Relaxed surfaces of Ni5B2 (C2/c)

Miller indices refer to the conventional cell with roughly a = 11.2 Å, b = 4.4 Å, c = 5.1 Å, beta = 97.5°. A slab's termination, or an adsorbate's site, needn't be the most stable one. Unless it was free, the lattice is the bulk crystal's, which may come from another functional.

A (11-1) slab with C added as an adsorbate (B12CNi30), relaxed in RPBE with the first 27 atoms held:
43
Lattice="6.15 0 0 2.3221 6.5045 0 0 0 23.6317" pbc="T T F"
Ni 6.973 4.219 5.982
Ni 5.464 6.247 6.235
Ni 2.351 2.303 6.385
B 6.334 2.37 6.462
Ni 0.766 0.432 6.592
B 7.479 6.018 6.705
Ni 4.704 1.406 7.1
Ni 4.875 3.832 7.236
Ni 2.587 4.678 7.698
B 4.322 5.767 7.761
B 3.329 2.772 8.044
Ni 6.986 2.908 8.253
Ni 6.443 5.468 8.339
Ni 2.597 0.978 8.693
Ni 0.155 0.309 9.065
Ni 4.783 2.311 9.468
Ni 4.22 4.961 9.627
B 7.919 5.014 9.667
B 0.73 2.011 10.023
Ni 2.535 3.132 10.012
Ni 6.395 3.94 10.53
Ni 6.514 6.43 10.601
Ni 1.902 0.732 11.12
B 3.708 1.853 11.109
Ni 2.54 5.409 11.504
B 4.99 5.355 11.465
Ni 5.805 1.554 11.664
Ni 4.275 3.563 12.048
Ni 1.846 2.936 12.414
Ni 6.475 4.959 12.802
B 1.172 1.108 13.011
Ni 3.546 1.123 12.997
B 2.439 4.609 13.404
Ni 4.19 5.673 13.426
Ni 5.789 0.084 13.83
Ni 5.899 2.626 13.84
B 5.418 4.422 14.478
Ni 3.641 3.355 14.552
B 4.745 1.447 14.826
Ni 1.62 1.546 14.883
Ni 7.41 4.185 14.945
Ni 5.958 6.235 15.151
C 3.344 1.607 15.372

A (11-1) slab with O added as an adsorbate (B12Ni30O), relaxed in RPBE with the first 27 atoms held:
43
Lattice="6.15 0 0 2.3221 6.5045 0 0 0 23.6317" pbc="T T F"
Ni 6.973 4.219 5.982
Ni 5.464 6.247 6.235
Ni 2.351 2.303 6.385
B 6.334 2.37 6.462
Ni 0.766 0.432 6.592
B 7.479 6.018 6.705
Ni 4.704 1.406 7.1
Ni 4.875 3.832 7.236
Ni 2.587 4.678 7.698
B 4.322 5.767 7.761
B 3.329 2.772 8.044
Ni 6.986 2.908 8.253
Ni 6.443 5.468 8.339
Ni 2.597 0.978 8.693
Ni 0.155 0.309 9.065
Ni 4.783 2.311 9.468
Ni 4.22 4.961 9.627
B 7.919 5.014 9.667
B 0.73 2.011 10.023
Ni 2.535 3.132 10.012
Ni 6.395 3.94 10.53
Ni 6.514 6.43 10.601
Ni 1.902 0.732 11.12
B 3.708 1.853 11.109
Ni 2.54 5.409 11.504
B 4.99 5.355 11.465
Ni 5.805 1.554 11.664
Ni 4.289 3.552 12.03
Ni 1.826 2.887 12.429
Ni 6.451 4.915 12.79
Ni 3.605 1.058 12.965
B 1.101 1.089 13.077
B 2.404 4.616 13.357
Ni 4.172 5.703 13.391
Ni 5.713 0.013 13.867
Ni 5.856 2.436 14.005
Ni 3.614 3.412 14.411
B 5.379 4.296 14.393
Ni 1.93 1.545 14.808
B 4.383 1.463 14.93
Ni 7.417 4.057 14.864
Ni 5.908 5.988 15.157
O 3.613 1.228 16.027
